Relaxed structures from a DFT study of an adlayer of Cp on Ni/Si-terminated NiSi(010) (axes b < a < c)

They can include metastable forms and reference structures, such as a clean host or a free molecule. Learned potentials proposed many of the starting structures, and made any amorphous part.

A slab (C40H40Ni60Si60), relaxed in rev-vdW-DF2 with the first 48 atoms held:
200
Lattice="15.2252 0 0 -4.7476 11.3801 0 0 0 25" pbc="T T F"
Ni 6.304 1.151 6
Ni 13.917 1.151 6
Ni 0.941 2.584 6
Ni 8.554 2.584 6
Si 3.21 2.788 6
Si 10.822 2.788 6
Si -1.292 3.429 6
Si 6.32 3.429 6
Ni 2.184 4.944 6
Ni 9.797 4.944 6
Ni 4.434 6.378 6
Ni 12.046 6.378 6
Si -0.91 6.582 6
Si 6.702 6.582 6
Si 2.2 7.222 6
Si 9.813 7.222 6
Ni -1.936 8.738 6
Ni 5.677 8.738 6
Ni 0.314 10.171 6
Ni 7.926 10.171 6
Si 2.582 10.375 6
Si 10.195 10.375 6
Si -1.92 11.015 6
Si 5.693 11.015 6
Si 4.785 0.365 7.682
Si 12.397 0.365 7.682
Si 0.283 1.005 7.682
Si 7.895 1.005 7.682
Ni 2.552 1.209 7.682
Ni 10.164 1.209 7.682
Ni 4.801 2.643 7.682
Ni 12.414 2.643 7.682
Si 0.665 4.158 7.682
Si 8.277 4.158 7.682
Si 3.775 4.798 7.682
Si 11.388 4.798 7.682
Ni -1.569 5.003 7.682
Ni 6.044 5.003 7.682
Ni 0.681 6.436 7.682
Ni 8.294 6.436 7.682
Si 4.157 7.952 7.682
Si 11.77 7.952 7.682
Si -0.345 8.592 7.682
Si 7.268 8.592 7.682
Ni 1.924 8.796 7.682
Ni 9.537 8.796 7.682
Ni -3.439 10.229 7.682
Ni 4.174 10.229 7.682
Ni 0.943 2.57 9.337
Si 3.193 2.782 9.334
Si 10.776 2.796 9.311
Si -1.287 3.403 9.325
Si -0.906 6.629 9.342
Ni 0.284 10.151 9.347
Si 2.535 10.367 9.306
Si 5.764 11.015 9.322
Ni 6.29 1.142 9.352
Ni 13.924 1.136 9.351
Ni 8.521 2.581 9.372
Si 6.303 3.437 9.364
Ni 2.163 4.916 9.364
Ni 9.76 4.973 9.358
Ni 4.426 6.341 9.368
Ni 12.021 6.432 9.388
Si 6.713 6.547 9.389
Si 2.188 7.187 9.355
Si 9.789 7.266 9.41
Ni 5.71 8.707 9.382
Ni -1.957 8.757 9.369
Ni 7.958 10.156 9.403
Si 10.236 10.353 9.411
Si -1.96 11.022 9.374
Ni 4.234 10.21 10.848
Si 11.375 4.739 10.947
Ni -1.583 5.059 10.902
Si 4.755 0.386 10.981
Si 12.36 0.415 11.012
Si 7.966 0.912 10.982
Si 0.305 1.069 11.048
Ni 10.197 1.228 11.032
Ni 4.775 2.635 11
Ni 12.347 2.669 10.989
Si 8.192 4.21 11.007
Si 4.154 7.953 10.994
Si -0.331 8.561 11.043
Ni 1.968 8.736 11.036
Ni 2.557 1.236 11.06
Si 0.67 4.147 11.053
Si 3.749 4.719 11.063
Ni 6.016 4.959 11.114
Ni 0.652 6.447 11.12
Ni 8.277 6.464 11.142
Si 11.788 8.072 11.109
Si 7.306 8.53 11.089
Ni 9.583 8.815 11.162
Ni -3.422 10.342 11.193
Ni 8.453 2.577 12.431
Si -1.308 3.512 12.432
Ni 11.942 6.304 12.391
Ni 0.429 10.136 12.427
Ni 6.378 0.984 12.521
Ni 13.837 1.268 12.51
Ni 9.763 4.907 12.454
Ni 4.341 6.338 12.476
Ni 7.882 10.197 12.473
Si 2.697 10.325 12.547
Ni 2.137 4.886 12.619
Ni 5.618 8.637 12.576
Si 5.727 10.931 12.607
Si 3.051 2.819 12.685
Si 10.724 2.885 12.745
Si 6.24 3.275 12.74
Si -1.06 6.627 12.65
Si 2.238 7.171 12.7
Ni -1.856 8.816 12.656
Si 10.107 10.579 12.712
Ni 0.747 2.598 12.796
Si 6.596 6.511 12.763
Si 9.85 7.155 12.803
Si -1.654 11.104 12.757
H 0.921 4.986 14.194
C 3.681 10.208 14.173
C 5.361 0.34 14.32
C 3.908 0.713 14.295
H 9.158 0.932 14.342
C 3.921 2.27 14.273
C 4.77 11.284 14.3
C -0.506 1.242 14.378
C 5.382 2.747 14.433
H 0.592 7.67 14.399
H 10.669 8.628 14.412
H -2.62 8.713 14.361
C 4.561 8.973 14.367
C 6.18 1.473 14.519
H 13.654 1.542 14.483
H 12.65 6.072 14.451
H 4.058 8.021 14.522
H 11.595 1.528 14.563
C 11.264 2.583 14.649
C 6.996 6.149 14.622
C -1.632 6.637 14.633
C 1.558 7.172 14.575
C 9.871 7.885 14.634
C 10.316 11.185 14.624
H 8.86 4.829 14.664
C 1.59 5.686 14.726
H 8.071 9.303 14.686
H 0.904 10.732 14.705
H 13.324 3.588 14.784
H 7.524 7.114 14.834
C -1.822 8.102 14.842
H 7.157 1.433 15.004
C 0.504 2.051 14.992
H 2.998 10.326 15.047
H 3.321 2.679 15.098
C 7.889 5.067 15.104
H 9.48 10.638 15.086
H 3.435 0.321 15.204
C 12.338 3.443 15.226
C 8.726 8.622 15.241
H 0.36 3.094 15.28
H 5.517 3.436 15.269
C 5.533 9.39 15.364
C 5.635 10.754 15.379
H 4.977 6.744 15.518
C -3.732 11.231 15.503
H 9.185 2.272 15.582
C 5.846 6.101 15.564
C 1.353 1.153 15.742
C 10.164 2.735 15.65
H 11.185 6.335 15.694
C 2.351 5.373 15.835
C -0.933 6.185 15.846
C 10.367 7.044 15.764
C 2.265 7.655 15.764
H -3.258 10.352 15.94
C -1.22 8.455 16.031
H 2.372 8.702 16.038
H 6.112 8.699 15.971
H 6.324 11.345 15.983
H -0.674 5.155 16.067
H 2.591 4.368 16.181
C 7.365 4.532 16.247
H 2.14 1.486 16.419
C 11.915 3.997 16.394
C 6.103 5.174 16.532
C 2.733 6.586 16.491
H -1.179 9.457 16.459
C 8.64 8.31 16.568
C 10.564 3.557 16.655
C -0.696 7.267 16.655
H 7.811 3.749 16.858
C 9.651 7.324 16.885
H 12.489 4.667 17.033
H 7.911 8.706 17.276
H 5.457 4.939 17.379
H 3.305 6.65 17.416
H 9.969 3.858 17.515
H -0.193 7.242 17.62
H 9.795 6.87 17.866

A slab (C40H40Ni60Si60), relaxed in rev-vdW-DF2 with the first 48 atoms held:
200
Lattice="15.2252 0 0 -4.7476 11.3801 0 0 0 25" pbc="T T F"
Ni 6.304 1.151 6
Ni 13.917 1.151 6
Ni 0.941 2.584 6
Ni 8.554 2.584 6
Si 3.21 2.788 6
Si 10.822 2.788 6
Si -1.292 3.429 6
Si 6.32 3.429 6
Ni 2.184 4.944 6
Ni 9.797 4.944 6
Ni 4.434 6.378 6
Ni 12.046 6.378 6
Si -0.91 6.582 6
Si 6.702 6.582 6
Si 2.2 7.222 6
Si 9.813 7.222 6
Ni -1.936 8.738 6
Ni 5.677 8.738 6
Ni 0.314 10.171 6
Ni 7.926 10.171 6
Si 2.582 10.375 6
Si 10.195 10.375 6
Si -1.92 11.015 6
Si 5.693 11.015 6
Si 4.785 0.365 7.682
Si 12.397 0.365 7.682
Si 0.283 1.005 7.682
Si 7.895 1.005 7.682
Ni 2.552 1.209 7.682
Ni 10.164 1.209 7.682
Ni 4.801 2.643 7.682
Ni 12.414 2.643 7.682
Si 0.665 4.158 7.682
Si 8.277 4.158 7.682
Si 3.775 4.798 7.682
Si 11.388 4.798 7.682
Ni -1.569 5.003 7.682
Ni 6.044 5.003 7.682
Ni 0.681 6.436 7.682
Ni 8.294 6.436 7.682
Si 4.157 7.952 7.682
Si 11.77 7.952 7.682
Si -0.345 8.592 7.682
Si 7.268 8.592 7.682
Ni 1.924 8.796 7.682
Ni 9.537 8.796 7.682
Ni -3.439 10.229 7.682
Ni 4.174 10.229 7.682
Ni 6.285 1.124 9.347
Ni 0.944 2.571 9.337
Si 3.191 2.779 9.322
Si 10.77 2.797 9.304
Si -1.275 3.405 9.334
Si 6.322 3.414 9.329
Ni 9.776 4.995 9.333
Si 2.537 10.372 9.314
Si 5.732 11.011 9.325
Ni 13.918 1.129 9.38
Ni 8.522 2.561 9.381
Ni 2.174 4.929 9.354
Ni 4.423 6.36 9.364
Ni 12.037 6.424 9.379
Si -0.892 6.611 9.361
Si 6.718 6.585 9.369
Si 2.177 7.206 9.375
Si 9.792 7.286 9.407
Ni -1.944 8.742 9.376
Ni 5.696 8.718 9.396
Ni 7.946 10.147 9.386
Ni 0.289 10.151 9.393
Si 10.222 10.34 9.408
Si -1.969 11 9.368
Si 8.265 4.253 10.946
Si 11.406 4.736 10.922
Ni -1.55 5.031 10.945
Ni 4.194 10.226 10.893
Si 4.756 0.38 11.018
Si 12.301 0.385 10.976
Si 0.315 1.009 11.026
Ni 2.564 1.214 11.026
Ni 10.178 1.202 11.03
Ni 4.79 2.618 10.968
Ni 12.342 2.668 10.958
Si 0.705 4.178 11.032
Si 3.766 4.722 11.037
Ni 6.033 5.001 11.02
Si 4.136 7.966 11.005
Si 7.897 0.911 11.051
Ni 0.675 6.447 11.148
Ni 8.306 6.491 11.128
Si 11.755 8.041 11.07
Si -0.329 8.56 11.077
Si 7.319 8.564 11.098
Ni 1.947 8.759 11.092
Ni 9.586 8.827 11.202
Ni -3.472 10.298 11.205
Ni 13.79 1.222 12.357
Ni 8.576 2.599 12.352
Si 6.464 3.311 12.431
Si -1.266 3.422 12.447
Ni 9.818 4.893 12.444
Ni 11.953 6.302 12.376
Ni 4.356 6.329 12.463
Ni 7.877 10.227 12.52
Ni 0.843 2.576 12.602
Ni 2.211 4.83 12.641
Ni 5.626 8.633 12.566
Ni -1.912 8.709 12.607
Ni 0.407 10.174 12.561
Si 2.662 10.34 12.612
Si 5.709 10.929 12.639
Ni 6.291 1.1 12.683
Si 3.164 2.755 12.676
Si 6.614 6.515 12.708
Si -1.048 6.574 12.684
Si 2.242 7.13 12.729
Si -1.775 10.971 12.655
Si 10.813 2.869 12.752
Si 9.867 7.136 12.805
Si 10.08 10.671 12.85
H 1.609 1.529 14.087
H 0.925 4.919 14.186
C 3.683 10.147 14.202
C 3.55 0.369 14.335
C 3.859 1.9 14.297
C 4.565 8.908 14.346
H 9.138 0.866 14.428
C 5.35 1.974 14.445
H 0.589 7.607 14.446
H -2.636 8.622 14.382
C 0.15 11.046 14.432
C 4.762 11.226 14.352
H 11.698 1.472 14.541
C 6.947 6.026 14.547
H 12.688 5.962 14.461
H 4.054 7.961 14.501
H 10.652 8.531 14.503
C 11.337 2.518 14.638
H 8.813 4.714 14.587
C 1.557 7.107 14.605
C 5.909 0.697 14.652
C 0.729 1.22 14.658
C 1.589 5.617 14.728
C -1.617 6.561 14.653
C 9.865 7.767 14.667
C -4.526 11.19 14.703
H 13.409 3.443 14.837
H 8.092 9.193 14.768
H 5.821 2.87 14.851
H 7.457 6.967 14.866
C -1.886 8.005 14.918
C 7.802 4.893 14.96
H 0.209 10.107 14.999
H -3.726 10.473 14.966
H 3.016 10.204 15.092
H 2.902 0.114 15.188
H 6.863 0.53 15.152
H 3.386 2.417 15.152
C 12.399 3.371 15.237
C 8.695 8.441 15.284
C 5.541 9.303 15.35
C 5.725 5.87 15.377
H 4.87 6.535 15.355
C 5.644 10.666 15.403
H 9.219 2.256 15.493
C 0.117 1.974 15.62
C 10.209 2.684 15.602
H 11.162 6.148 15.631
C 10.331 6.837 15.733
H 0.325 3.024 15.824
C 2.345 5.284 15.833
C 2.27 7.566 15.8
C 9.694 11.267 15.809
C -0.927 6.103 15.873
H 6.118 8.592 15.937
C 7.186 4.217 15.98
H 6.346 11.243 16.005
H -0.626 5.078 16.061
C -1.352 8.343 16.136
H 2.382 8.608 16.09
H 2.58 4.27 16.158
C 5.895 4.816 16.227
H 9.151 10.413 16.189
C 14.396 1.144 16.326
C 11.949 3.935 16.391
H 7.595 3.371 16.532
C 2.733 6.485 16.509
C 10.583 3.515 16.61
C 8.554 8.005 16.572
H -1.41 9.32 16.616
C -0.772 7.159 16.728
C 9.559 7.002 16.841
H 5.178 4.472 16.974
H 12.512 4.596 17.048
H 13.763 1.475 17.148
H 7.796 8.331 17.285
H 9.951 3.84 17.436
H 3.31 6.531 17.433
H -0.298 7.121 17.708
H 9.663 6.46 17.78

A slab (C45H45Ni60Si60), relaxed in rev-vdW-DF2 with the first 48 atoms held:
210
Lattice="15.2252 0 0 -4.7476 11.3801 0 0 0 25" pbc="T T F"
Ni 6.304 1.151 6
Ni 13.917 1.151 6
Ni 0.941 2.584 6
Ni 8.554 2.584 6
Si 3.21 2.788 6
Si 10.822 2.788 6
Si -1.292 3.429 6
Si 6.32 3.429 6
Ni 2.184 4.944 6
Ni 9.797 4.944 6
Ni 4.434 6.378 6
Ni 12.046 6.378 6
Si -0.91 6.582 6
Si 6.702 6.582 6
Si 2.2 7.222 6
Si 9.813 7.222 6
Ni -1.936 8.738 6
Ni 5.677 8.738 6
Ni 0.314 10.171 6
Ni 7.926 10.171 6
Si 2.582 10.375 6
Si 10.195 10.375 6
Si -1.92 11.015 6
Si 5.693 11.015 6
Si 4.785 0.365 7.682
Si 12.397 0.365 7.682
Si 0.283 1.005 7.682
Si 7.895 1.005 7.682
Ni 2.552 1.209 7.682
Ni 10.164 1.209 7.682
Ni 4.801 2.643 7.682
Ni 12.414 2.643 7.682
Si 0.665 4.158 7.682
Si 8.277 4.158 7.682
Si 3.775 4.798 7.682
Si 11.388 4.798 7.682
Ni -1.569 5.003 7.682
Ni 6.044 5.003 7.682
Ni 0.681 6.436 7.682
Ni 8.294 6.436 7.682
Si 4.157 7.952 7.682
Si 11.77 7.952 7.682
Si -0.345 8.592 7.682
Si 7.268 8.592 7.682
Ni 1.924 8.796 7.682
Ni 9.537 8.796 7.682
Ni -3.439 10.229 7.682
Ni 4.174 10.229 7.682
Ni 0.916 2.578 9.339
Ni 8.581 2.559 9.321
Si 3.169 2.787 9.337
Si 6.317 3.39 9.34
Ni 4.408 6.376 9.346
Ni 12.066 6.356 9.312
Si 6.661 6.612 9.31
Si 9.817 7.187 9.33
Ni 0.335 10.166 9.341
Ni 7.919 10.195 9.346
Si 10.194 10.43 9.332
Ni 6.326 1.115 9.391
Ni 13.89 1.156 9.39
Si 10.861 2.749 9.4
Si -1.343 3.435 9.39
Ni 2.152 4.935 9.396
Ni 9.817 4.91 9.385
Si -0.889 6.544 9.38
Si 2.172 7.226 9.404
Ni -1.919 8.728 9.367
Ni 5.646 8.754 9.351
Si 2.621 10.321 9.409
Si -1.938 11.026 9.372
Si 5.67 11.03 9.391
Si 11.72 7.974 10.942
Ni 9.54 8.848 10.925
Si 4.716 0.377 10.973
Si 0.335 1.027 11.013
Si 7.976 0.983 11.038
Ni 4.733 2.649 11.003
Si 8.25 4.153 10.958
Si 3.809 4.79 11.021
Si 11.456 4.831 11.047
Ni 6.044 5.023 10.974
Ni 8.222 6.451 10.983
Si -0.235 8.567 10.978
Si 7.303 8.595 10.951
Ni -3.459 10.283 11.039
Si 12.387 0.316 11.134
Ni 2.563 1.238 11.142
Si 0.581 4.081 11.075
Ni 0.652 6.407 11.131
Si 4.167 7.933 11.081
Ni 10.21 1.2 11.151
Ni 12.403 2.629 11.174
Ni -1.551 4.999 11.15
Ni 1.992 8.785 11.192
Ni 4.189 10.211 11.175
Ni -1.943 8.733 12.304
Ni 6.25 1.127 12.395
Si 6.365 3.359 12.431
Ni 2.161 4.816 12.432
Ni 9.729 4.994 12.385
Si 9.811 7.237 12.444
Ni 0.216 10.192 12.51
Ni 14.005 1.005 12.559
Ni 8.438 2.608 12.609
Ni 4.442 6.348 12.636
Ni 11.904 6.479 12.64
Ni 5.814 8.547 12.554
Si 10.681 2.961 12.671
Si -1.038 6.726 12.684
Si 2.235 7.072 12.717
Ni 7.971 10.044 12.711
Si 2.475 10.497 12.749
Si 5.749 10.868 12.725
Si -1.914 10.972 12.704
Ni 0.898 2.54 12.772
Si 3.182 2.816 12.826
Si -1.292 3.305 12.759
Si 6.734 6.398 12.784
Si 10.229 10.296 12.763
H 4.866 3.713 14.085
H 8.159 4.967 14.084
H 8.75 1.109 14.207
H 12.477 4.747 14.185
H 4.48 5.725 14.313
H 11.269 8.828 14.3
H 0.475 8.914 14.257
C 6.736 9.387 14.334
C -0.304 1.824 14.396
C 4.154 2.971 14.549
H 1.88 5.533 14.523
C 7.529 5.779 14.535
C 12.709 5.752 14.517
H 6.48 8.318 14.462
C -3.975 9.919 14.53
C -2.576 10.539 14.505
H 14.712 0.751 14.558
H 5.594 1.182 14.614
H 11.289 1.605 14.565
C 9.143 2.038 14.627
C 10.577 2.442 14.572
C -1.13 6.308 14.615
H 3.105 9.051 14.56
H -1.846 9.685 14.559
C 2.353 6.516 14.727
C 3.843 6.579 14.688
C 2.472 9.956 14.654
C 5.729 10.435 14.712
C 13.842 2.819 14.758
H -0.313 5.597 14.798
H 9.171 7.322 14.8
C 8.001 9.848 14.828
C 0.922 2.376 14.922
H 12.854 2.406 14.945
C 1.043 9.605 14.89
H 4.744 10.047 14.935
H 8.811 9.156 14.987
H 1.829 1.793 15.063
C 4.998 1.911 15.172
C 11.867 6.502 15.333
C 8.368 6.757 15.27
H 5.944 4.424 15.47
H 10.816 6.282 15.505
C 8.53 2.741 15.65
C 6.664 5.222 15.602
C -1.279 7.401 15.579
C 10.713 3.408 15.663
C 3.567 3.669 15.721
H 2.934 4.539 15.661
C 7.74 10.96 15.725
C 6.409 11.26 15.718
C -0.792 3.647 15.807
C 4.26 7.315 15.794
C -2.442 11.267 15.766
H 7.487 2.639 15.941
C 0.55 3.414 15.864
H 11.631 3.91 15.948
H -0.479 8.047 15.907
C 10.777 10.211 15.878
C 2.829 10.729 15.871
H 3.186 0.465 16.04
C 1.988 7.121 16.006
C -2.581 7.501 15.997
H 5.286 7.559 16.05
C 0.641 10.114 16.098
H 3.795 11.158 16.104
H 13.237 0.081 16.336
H 10.678 0.641 16.332
C 9.497 3.589 16.274
H 9.897 9.784 16.348
H -1.333 4.376 16.408
H 0.995 7.123 16.436
C 4.924 2.031 16.529
H 1.235 3.904 16.549
C 8.003 6.797 16.582
C 3.125 7.601 16.612
H -0.342 10.01 16.553
C -3.549 11.024 16.566
H -2.966 8.236 16.702
C 1.762 10.762 16.716
C 6.949 5.826 16.79
C 4.031 3.114 16.87
H 9.292 4.276 17.093
H 5.455 1.427 17.256
H 8.439 7.434 17.353
H 1.049 0.032 17.575
H 3.164 8.12 17.569
H 6.464 5.611 17.743
H 1.774 11.187 17.719
H 3.8 3.449 17.882

A slab (C45H45Ni60Si60), relaxed in rev-vdW-DF2 with the first 48 atoms held:
210
Lattice="15.2252 0 0 -4.7476 11.3801 0 0 0 25" pbc="T T F"
Ni 6.304 1.151 6
Ni 13.917 1.151 6
Ni 0.941 2.584 6
Ni 8.554 2.584 6
Si 3.21 2.788 6
Si 10.822 2.788 6
Si -1.292 3.429 6
Si 6.32 3.429 6
Ni 2.184 4.944 6
Ni 9.797 4.944 6
Ni 4.434 6.378 6
Ni 12.046 6.378 6
Si -0.91 6.582 6
Si 6.702 6.582 6
Si 2.2 7.222 6
Si 9.813 7.222 6
Ni -1.936 8.738 6
Ni 5.677 8.738 6
Ni 0.314 10.171 6
Ni 7.926 10.171 6
Si 2.582 10.375 6
Si 10.195 10.375 6
Si -1.92 11.015 6
Si 5.693 11.015 6
Si 4.785 0.365 7.682
Si 12.397 0.365 7.682
Si 0.283 1.005 7.682
Si 7.895 1.005 7.682
Ni 2.552 1.209 7.682
Ni 10.164 1.209 7.682
Ni 4.801 2.643 7.682
Ni 12.414 2.643 7.682
Si 0.665 4.158 7.682
Si 8.277 4.158 7.682
Si 3.775 4.798 7.682
Si 11.388 4.798 7.682
Ni -1.569 5.003 7.682
Ni 6.044 5.003 7.682
Ni 0.681 6.436 7.682
Ni 8.294 6.436 7.682
Si 4.157 7.952 7.682
Si 11.77 7.952 7.682
Si -0.345 8.592 7.682
Si 7.268 8.592 7.682
Ni 1.924 8.796 7.682
Ni 9.537 8.796 7.682
Ni -3.439 10.229 7.682
Ni 4.174 10.229 7.682
Ni 8.593 2.546 9.312
Si 3.145 2.777 9.315
Si 6.341 3.364 9.303
Ni 12.082 6.361 9.318
Si 6.653 6.63 9.295
Si 9.829 7.191 9.326
Ni 0.334 10.155 9.34
Ni 7.916 10.198 9.348
Si 10.19 10.433 9.333
Ni 6.322 1.099 9.383
Ni 13.885 1.159 9.39
Ni 0.898 2.583 9.351
Si 10.868 2.746 9.4
Si -1.345 3.445 9.403
Ni 2.128 4.937 9.39
Ni 9.821 4.912 9.378
Ni 4.397 6.386 9.374
Si -0.857 6.537 9.412
Si 2.158 7.232 9.423
Ni -1.905 8.721 9.371
Ni 5.648 8.77 9.351
Si 2.619 10.314 9.418
Si -1.943 11.017 9.369
Si 5.665 11.043 9.397
Ni 4.73 2.618 10.947
Si 8.245 4.149 10.932
Si 3.797 4.702 10.949
Ni 6.07 4.991 10.883
Ni 8.23 6.452 10.949
Si 11.725 7.987 10.936
Ni 9.543 8.852 10.931
Si 4.705 0.357 10.964
Si 0.32 1.032 11.021
Si 7.964 0.993 11.04
Si 11.461 4.813 11.028
Si -0.225 8.566 11
Si 7.304 8.595 10.959
Ni -3.464 10.288 11.041
Si 12.382 0.316 11.137
Ni 2.548 1.225 11.134
Si 0.59 4.105 11.107
Si 4.157 7.982 11.066
Ni 10.201 1.209 11.159
Ni 12.397 2.627 11.183
Ni -1.546 5.014 11.167
Ni 0.687 6.434 11.216
Ni 1.999 8.781 11.238
Ni 4.181 10.242 11.192
Ni 9.724 4.994 12.348
Ni -1.945 8.733 12.315
Ni 6.225 1.149 12.372
Si 6.335 3.376 12.392
Ni 2.208 4.832 12.443
Ni 4.51 6.255 12.365
Si 9.807 7.226 12.434
Ni 5.78 8.574 12.548
Ni 0.202 10.2 12.517
Ni 13.994 1.016 12.571
Ni 8.417 2.633 12.598
Ni 11.907 6.464 12.59
Si 10.665 2.968 12.682
Si 6.729 6.459 12.71
Si -1.043 6.729 12.713
Ni 7.955 10.043 12.715
Si 5.746 10.902 12.746
Si -1.923 10.975 12.71
Ni 0.875 2.55 12.785
Si 3.177 2.796 12.784
Si -1.328 3.339 12.782
Si 2.402 7.072 12.827
Si 10.218 10.293 12.765
Si 2.452 10.529 12.766
H 4.847 3.719 14.055
H 7.843 4.911 14.146
H 8.671 1.226 14.207
H 12.129 4.992 14.231
H 11.29 8.781 14.254
C 6.694 9.427 14.343
C -0.397 1.828 14.385
H 6.41 8.36 14.448
H 0.505 8.935 14.358
H 14.575 0.755 14.521
C 4.135 2.96 14.493
C 7.373 5.861 14.5
H 3.397 5.952 14.531
C -3.962 9.864 14.522
C -2.575 10.511 14.505
H 11.216 1.65 14.626
C 9.08 2.151 14.623
C 10.525 2.503 14.607
C -1.25 6.28 14.626
H -1.829 9.669 14.562
H 5.661 1.256 14.686
H -0.562 5.425 14.696
C 12.534 5.91 14.658
H 3.064 9.271 14.744
C 2.402 10.169 14.685
C 5.737 10.52 14.74
C 13.778 2.853 14.761
C 2.822 6.871 14.793
H 9.31 7.004 14.808
C 7.985 9.818 14.832
C 0.838 2.314 14.947
H 12.779 2.464 14.932
H 8.759 9.078 14.97
C 1.025 9.673 14.978
H 4.73 10.202 14.996
H 1.733 1.705 15.056
C 4.991 1.959 15.189
C 8.358 6.691 15.232
H 4.732 8.038 15.179
H 5.417 5.035 15.357
H 2.732 4.454 15.455
C 6.316 5.622 15.512
C 8.452 2.918 15.594
C 3.45 3.662 15.6
H 0.972 5.838 15.599
C 11.912 6.657 15.645
C 3.783 7.696 15.573
C 10.662 3.489 15.679
C -1.126 7.303 15.664
C 7.785 10.936 15.737
C 6.473 11.308 15.736
H 7.391 2.881 15.839
C -0.839 3.625 15.846
C 1.803 6.498 15.8
C -2.454 11.22 15.777
C 0.489 3.322 15.926
H 10.87 6.561 15.942
H -0.195 7.78 15.94
C 10.794 10.106 15.876
C 2.729 10.987 15.878
H 11.591 3.95 15.995
H 8.41 0.128 16.058
H 3.168 0.425 16.061
C 9.429 3.74 16.234
C 0.653 10.088 16.227
C -2.348 7.519 16.252
H 9.926 9.643 16.335
H 13.308 0.007 16.356
H 10.781 0.694 16.372
C 4.851 2.129 16.535
H -1.363 4.353 16.465
C 7.911 6.93 16.499
H 1.181 3.745 16.646
C -3.553 10.932 16.577
C 6.64 6.264 16.671
H -0.272 9.836 16.743
C 3.886 3.177 16.792
C 1.728 10.863 16.792
C 3.371 7.771 16.87
H 9.22 4.452 17.03
C 2.136 7.029 17.009
H -2.554 8.23 17.052
H 5.385 1.583 17.306
H 8.424 7.516 17.264
H 6.032 6.283 17.576
H -3.706 11.292 17.596
H 3.895 8.283 17.678
H 3.58 3.525 17.779
H 1.747 11.262 17.806
H 1.573 6.913 17.936
